Relaxed crystal structures

Li3Pd2H2F (I4/mmm), relaxed in r2SCAN:
{"group": "I4/mmm", "cell": {"a": 2.883, "c": 18.686}, "sites": [["Li", "2a", 0, 0, 0], ["F", "2b", 0, 0, 0.5], ["H", "4e", 0, 0, 0.1079], ["Li", "4e", 0, 0, 0.3894], ["Pd", "4e", 0, 0, 0.1982]]}

Li4PdF2 (I4/mmm), relaxed in r2SCAN:
{"group": "I4/mmm", "cell": {"a": 2.907, "c": 18.069}, "sites": [["Pd", "2a", 0, 0, 0], ["Li", "4e", 0, 0, 0.4167], ["F", "4e", 0, 0, 0.3044], ["Li", "4e", 0, 0, 0.1964]]}

Na4PdF2 (I4/mmm), relaxed in r2SCAN:
{"group": "I4/mmm", "cell": {"a": 3.304, "c": 20.931}, "sites": [["Pd", "2a", 0, 0, 0], ["Na", "4e", 0, 0, 0.4214], ["F", "4e", 0, 0, 0.3052], ["Na", "4e", 0, 0, 0.1958]]}

Na2Pd (I4/mmm), no spin, relaxed in r2SCAN:
{"group": "I4/mmm", "cell": {"a": 3.157, "c": 14.059}, "sites": [["Pd", "2a", 0, 0, 0], ["Na", "4e", 0, 0, 0.3693]]}

Li4Pd2HF (P3m1), relaxed in r2SCAN:
{"group": "P3m1", "cell": {"a": 2.781, "c": 12.972}, "sites": [["Pd", "1a", 0, 0, 0], ["Li", "1b", "1/3", "2/3", 0.1579], ["Pd", "1a", 0, 0, 0.3157], ["Li", "1b", "1/3", "2/3", 0.4773], ["H", "1c", "2/3", "1/3", 0.5663], ["Li", "1a", 0, 0, 0.6584], ["F", "1b", "1/3", "2/3", 0.7474], ["Li", "1c", "2/3", "1/3", 0.8371]]}

Li4Pd2HF (P-3m1), relaxed in r2SCAN:
{"group": "P-3m1", "cell": {"a": 2.77, "c": 13.095}, "sites": [["F", "1a", 0, 0, 0], ["Li", "2d", "1/3", "2/3", 0.0889], ["Pd", "2d", "2/3", "1/3", 0.2509], ["Li", "2d", "1/3", "2/3", 0.411], ["H", "1b", 0, 0, 0.5]]}

Li4PdF2 (P3m1), relaxed in r2SCAN:
{"group": "P3m1", "cell": {"a": 2.809, "c": 11.461}, "sites": [["Pd", "1a", 0, 0, 0], ["Li", "1b", "1/3", "2/3", 0.182], ["F", "1c", "2/3", "1/3", 0.2875], ["Li", "1a", 0, 0, 0.384], ["F", "1b", "1/3", "2/3", 0.4891], ["Li", "1c", "2/3", "1/3", 0.5865], ["Li", "1b", "1/3", "2/3", 0.8236]]}

Li4Pd2HF (P-6m2), relaxed in r2SCAN:
{"group": "P-6m2", "cell": {"a": 2.764, "c": 13.253}, "sites": [["F", "1a", 0, 0, 0], ["Li", "2h", "1/3", "2/3", 0.0907], ["Pd", "2i", "2/3", "1/3", 0.25], ["Li", "2h", "1/3", "2/3", 0.4077], ["H", "1b", 0, 0, 0.5]]}

Li3PdHF2 (P-6m2), relaxed in r2SCAN:
{"group": "P-6m2", "cell": {"a": 2.946, "c": 9.15}, "sites": [["Pd", "1a", 0, 0, 0], ["H", "1c", "1/3", "2/3", 0], ["Li", "2h", "1/3", "2/3", 0.2384], ["F", "2i", "2/3", "1/3", 0.3627], ["Li", "1b", 0, 0, 0.5]]}

Li3PdHF2 (P3m1), relaxed in r2SCAN:
{"group": "P3m1", "cell": {"a": 2.913, "c": 9.073}, "sites": [["Pd", "1a", 0, 0, 0], ["H", "1b", "1/3", "2/3", 0.0506], ["Li", "1b", "1/3", "2/3", 0.2563], ["F", "1c", "2/3", "1/3", 0.375], ["Li", "1a", 0, 0, 0.5069], ["F", "1b", "1/3", "2/3", 0.6265], ["Li", "1c", "2/3", "1/3", 0.7589]]}

Li3PdHF2 (R3m), relaxed in r2SCAN:
{"group": "R3m", "cell": {"a": 2.888, "c": 26.877}, "sites": [["Pd", "3a", 0, 0, 0], ["H", "3a", 0, 0, 0.6927], ["Li", "3a", 0, 0, 0.414], ["F", "3a", 0, 0, 0.1233], ["Li", "3a", 0, 0, 0.8329], ["F", "3a", 0, 0, 0.5416], ["Li", "3a", 0, 0, 0.2515]]}

Li2Pd (P-3m1), no spin, relaxed in r2SCAN:
{"group": "P-3m1", "cell": {"a": 4.215, "c": 2.71}, "sites": [["Pd", "1a", 0, 0, 0], ["Li", "2d", "1/3", "2/3", 0.3795]]}

Li3PdHF2 (R-3m), relaxed in r2SCAN:
{"group": "R-3m", "cell": {"a": 2.894, "c": 53.262}, "sites": [["Li", "3a", 0, 0, 0], ["Pd", "6c", 0, 0, 0.3735], ["H", "6c", 0, 0, 0.7198], ["Li", "6c", 0, 0, 0.0806], ["F", "6c", 0, 0, 0.4357], ["Li", "6c", 0, 0, 0.7905], ["F", "6c", 0, 0, 0.1453], ["Li", "3b", 0, 0, 0.5]]}

Li3PdHF2 (P4mm), relaxed in r2SCAN:
{"group": "P4mm", "cell": {"a": 2.802, "c": 16.381}, "sites": [["Pd", "1a", 0, 0, 0], ["H", "1a", 0, 0, 0.1129], ["Li", "1b", 0.5, 0.5, 0.1058], ["Pd", "1a", 0, 0, 0.2177], ["H", "1a", 0, 0, 0.3247], ["Li", "1b", 0.5, 0.5, 0.3288], ["Li", "1a", 0, 0, 0.4577], ["F", "1b", 0.5, 0.5, 0.4479], ["F", "1a", 0, 0, 0.5737], ["Li", "1b", 0.5, 0.5, 0.5823], ["Li", "1a", 0, 0, 0.707], ["F", "1b", 0.5, 0.5, 0.6986], ["F", "1a", 0, 0, 0.8234], ["Li", "1b", 0.5, 0.5, 0.8335]]}
